Relaxed structures: I4/m Hf5Te4(110) on R-3m Bi(0001)

4 cells of Hf5Te4(110) on 7 of Bi(0001), with [001] along [10-10]; the film is strained by +5.0% and +3.8% in the plane and −2.9% along its normal. The learned potential PET-MAD placed the film on the substrate, for up to three pairs of terminations. DFT then relaxed up to 6 Å on each side of the interface, with the rest of the substrate held and the rest of the film rigid, and the same atoms of each slab alone.

The interface (42 Bi, 40 Hf and 32 Te atoms), relaxed in r2SCAN+rVV10:
114
Lattice="0 7.8353 0 -15.8329 -3.9176 0 0 0 38.4" pbc="T T F"
Bi -11.315 -1.302 6.771
Bi -6.792 -1.302 6.771
Bi -13.577 2.616 6.771
Bi -9.053 2.616 6.771
Bi -4.53 2.616 6.771
Bi -0.006 2.616 6.771
Bi -2.268 6.534 6.771
Bi -13.579 0.007 8.371
Bi -9.055 0.007 8.371
Bi -4.531 0.007 8.371
Bi -0.007 0.007 8.371
Bi -11.317 3.924 8.371
Bi -6.793 3.924 8.371
Bi -2.269 3.924 8.371
Bi -13.574 -2.613 10.918
Bi -11.312 1.305 10.918
Bi -6.788 1.305 10.918
Bi -2.265 1.305 10.918
Bi -9.05 5.223 10.918
Bi -4.527 5.222 10.918
Bi -0.003 5.223 10.918
Bi -11.294 -1.319 12.518
Bi -6.79 -1.303 12.504
Bi -13.586 2.605 12.536
Bi -9.057 2.612 12.512
Bi -4.512 2.62 12.533
Bi -2.267 6.515 12.522
Bi -0.034 2.614 12.562
Bi -4.575 0.03 14.89
Bi -8.99 0.159 14.904
Bi -11.41 3.741 14.949
Bi -6.793 4.043 14.878
Bi -13.421 -0.274 14.962
Bi -0.041 7.664 15.018
Bi -2.357 3.873 15.229
Bi -9.134 5.311 16.326
Bi -6.69 1.482 16.549
Bi -15.611 1.057 16.551
Bi -2.352 1.147 16.605
Bi -11.291 1.179 16.615
Bi -13.624 -2.861 16.664
Bi -4.813 5.432 16.729
Te -8.648 0.282 19.366
Te -0.675 2.387 19.36
Te -8.591 4.251 19.396
Te -0.814 6.371 19.435
Hf -14.371 0.504 19.644
Hf -6.347 6.203 19.646
Hf -14.328 -3.525 19.689
Hf -6.428 2.264 19.67
Te -12.198 -1.525 20.075
Te -4.245 0.376 20.078
Te -12.164 2.367 20.108
Te -4.244 4.221 20.129
Hf -9.532 -1.623 21.337
Hf -9.495 2.3 21.32
Hf -1.582 4.31 21.33
Hf -1.615 0.46 21.377
Hf -14.765 -1.532 21.819
Hf -6.851 0.339 21.817
Hf -14.782 2.353 21.834
Hf -6.838 4.285 21.833
Hf -12.177 0.388 22.243
Hf -12.185 4.334 22.233
Hf -4.276 6.254 22.224
Hf -4.255 2.307 22.264
Te -9.479 0.361 23.451
Te -1.555 2.378 23.49
Te -9.478 4.271 23.458
Te -1.579 6.276 23.459
Hf -15.203 -3.537 24.076
Hf -7.286 -1.579 24.076
Hf -15.203 0.38 24.076
Hf -7.286 2.339 24.076
Te -12.974 -1.573 24.266
Te -5.058 0.385 24.266
Te -12.974 2.344 24.266
Te -5.058 4.303 24.266
Te -8.649 -1.577 26.637
Te -0.733 0.381 26.637
Te -8.649 2.34 26.637
Te -0.733 4.299 26.637
Hf -14.341 -1.576 26.826
Hf -6.424 0.383 26.826
Hf -14.341 2.342 26.826
Hf -6.424 4.301 26.826
Te -12.141 0.367 27.446
Te -4.225 2.326 27.446
Te -12.141 4.285 27.446
Te -4.225 6.243 27.446
Hf -9.428 0.379 28.66
Hf -1.511 2.337 28.66
Hf -9.428 4.296 28.66
Hf -1.511 6.255 28.66
Hf -14.789 -3.538 29.043
Hf -6.873 -1.579 29.043
Hf -14.789 0.38 29.043
Hf -6.873 2.339 29.043
Hf -12.238 -1.587 29.613
Hf -4.322 0.372 29.613
Hf -12.238 2.331 29.613
Hf -4.322 4.29 29.613
Te -9.557 -1.586 30.848
Te -1.641 0.373 30.848
Te -9.557 2.332 30.848
Te -1.641 4.291 30.848
Hf -15.286 -1.584 31.103
Hf -7.369 0.375 31.103
Hf -15.286 2.333 31.103
Hf -7.369 4.292 31.103
Te -13.133 0.373 31.608
Te -5.216 2.332 31.608
Te -13.133 4.291 31.608
Te -5.216 6.25 31.608

The strained slab of I4/m Hf5Te4(110) alone (40 Hf and 32 Te atoms), relaxed in r2SCAN+rVV10:
72
Lattice="0 7.8353 0 -15.8329 -3.9176 0 0 0 25.6" pbc="T T F"
Te -8.621 0.389 6.666
Te -0.707 2.347 6.667
Te -8.627 4.307 6.668
Te -0.709 6.266 6.667
Hf -14.375 -3.533 7.162
Hf -6.459 -1.576 7.162
Hf -14.377 0.389 7.164
Hf -6.46 2.351 7.163
Te -12.22 -1.571 7.42
Te -4.305 0.387 7.419
Te -12.218 2.346 7.422
Te -4.3 4.305 7.423
Hf -1.647 0.39 8.65
Hf -9.562 -1.568 8.65
Hf -9.561 2.346 8.651
Hf -1.644 4.306 8.651
Hf -14.823 -1.572 9.216
Hf -6.906 0.387 9.215
Hf -14.823 2.347 9.216
Hf -6.907 4.305 9.217
Hf -12.216 0.388 9.587
Hf -4.3 2.346 9.587
Hf -12.217 4.307 9.587
Hf -4.301 6.267 9.587
Te -9.526 0.39 10.79
Te -1.61 2.349 10.789
Te -9.527 4.308 10.788
Te -1.61 6.267 10.789
Hf -15.253 -3.53 11.437
Hf -7.336 -1.572 11.437
Hf -15.253 0.387 11.437
Hf -7.336 2.346 11.437
Te -13.024 -1.566 11.626
Te -5.108 0.392 11.626
Te -13.024 2.351 11.626
Te -5.108 4.31 11.626
Te -8.699 -1.57 13.997
Te -0.783 0.388 13.997
Te -8.699 2.347 13.997
Te -0.783 4.306 13.997
Hf -14.391 -1.569 14.186
Hf -6.474 0.39 14.186
Hf -14.391 2.349 14.186
Hf -6.474 4.308 14.186
Te -12.191 0.374 14.806
Te -4.275 2.333 14.806
Te -12.191 4.292 14.806
Te -4.275 6.25 14.806
Hf -9.477 0.386 16.021
Hf -1.561 2.344 16.021
Hf -9.477 4.303 16.021
Hf -1.561 6.262 16.021
Hf -14.839 -3.531 16.404
Hf -6.923 -1.572 16.404
Hf -14.839 0.387 16.404
Hf -6.923 2.346 16.404
Hf -12.288 -1.58 16.973
Hf -4.372 0.379 16.973
Hf -12.288 2.338 16.973
Hf -4.372 4.297 16.973
Te -9.607 -1.579 18.208
Te -1.69 0.38 18.208
Te -9.607 2.339 18.208
Te -1.69 4.298 18.208
Hf -15.336 -1.577 18.463
Hf -7.419 0.382 18.463
Hf -15.336 2.34 18.463
Hf -7.419 4.299 18.463
Te -13.183 0.38 18.969
Te -5.266 2.339 18.969
Te -13.183 4.298 18.969
Te -5.266 6.257 18.969
